Relaxed structures: P63/mmc Nd(0001) on F-43m BeTe(110)

13 cells of Nd(0001) on 7 of BeTe(110), with [5-4-10] along [1-11]; the film is strained by +2.9% and −0.1% in the plane and −1.8% along its normal. The learned potential PET-MAD placed the film on the substrate, for up to three pairs of terminations. DFT then relaxed up to 6 Å on each side of the interface, with the rest of the substrate held and the rest of the film rigid, and the same atoms of each slab alone.

The strained slab of P63/mmc Nd(0001) alone (Nd52), relaxed in r2SCAN+rVV10:
52
Lattice="-7.983 5.6448 0 -11.9745 -11.2897 0 0 0 22.4" pbc="T T F"
Nd -11.807 -7.738 7.033
Nd -13.963 -4.688 7.029
Nd -6.596 -3.818 7.042
Nd -8.729 -0.781 7.021
Nd -1.371 0.08 7.024
Nd -7.212 2.684 7.045
Nd -15.469 -8.18 7.065
Nd -8.114 -7.314 7.056
Nd -17.629 -5.11 7.054
Nd -10.27 -4.242 7.061
Nd -12.414 -1.221 7.056
Nd -5.044 -0.352 7.057
Nd -10.879 2.253 7.076
Nd -11.638 -9.902 9.808
Nd -17.473 -7.301 9.8
Nd -13.776 -6.869 9.809
Nd -10.107 -6.431 9.806
Nd -6.415 -5.998 9.81
Nd -15.939 -3.83 9.833
Nd -12.256 -3.394 9.817
Nd -8.565 -2.96 9.82
Nd -4.884 -2.525 9.816
Nd -10.718 0.073 9.825
Nd -7.03 0.513 9.81
Nd -3.346 0.936 9.83
Nd -9.174 3.553 9.815
Nd -14.155 -8.789 12.767
Nd -10.47 -8.355 12.767
Nd -16.304 -5.75 12.767
Nd -12.62 -5.316 12.767
Nd -8.935 -4.881 12.767
Nd -5.251 -4.447 12.767
Nd -14.769 -2.276 12.767
Nd -11.085 -1.842 12.767
Nd -7.4 -1.408 12.767
Nd -3.716 -0.973 12.767
Nd -9.549 1.632 12.767
Nd -5.865 2.066 12.767
Nd -8.014 5.106 12.767
Nd -12.248 -9.665 15.539
Nd -14.397 -6.625 15.539
Nd -10.712 -6.191 15.539
Nd -7.028 -5.757 15.539
Nd -16.546 -3.586 15.539
Nd -12.861 -3.151 15.539
Nd -9.177 -2.717 15.539
Nd -5.493 -2.283 15.539
Nd -11.326 0.322 15.539
Nd -7.642 0.756 15.539
Nd -3.957 1.191 15.539
Nd -9.791 3.796 15.539
Nd -6.107 4.23 15.539
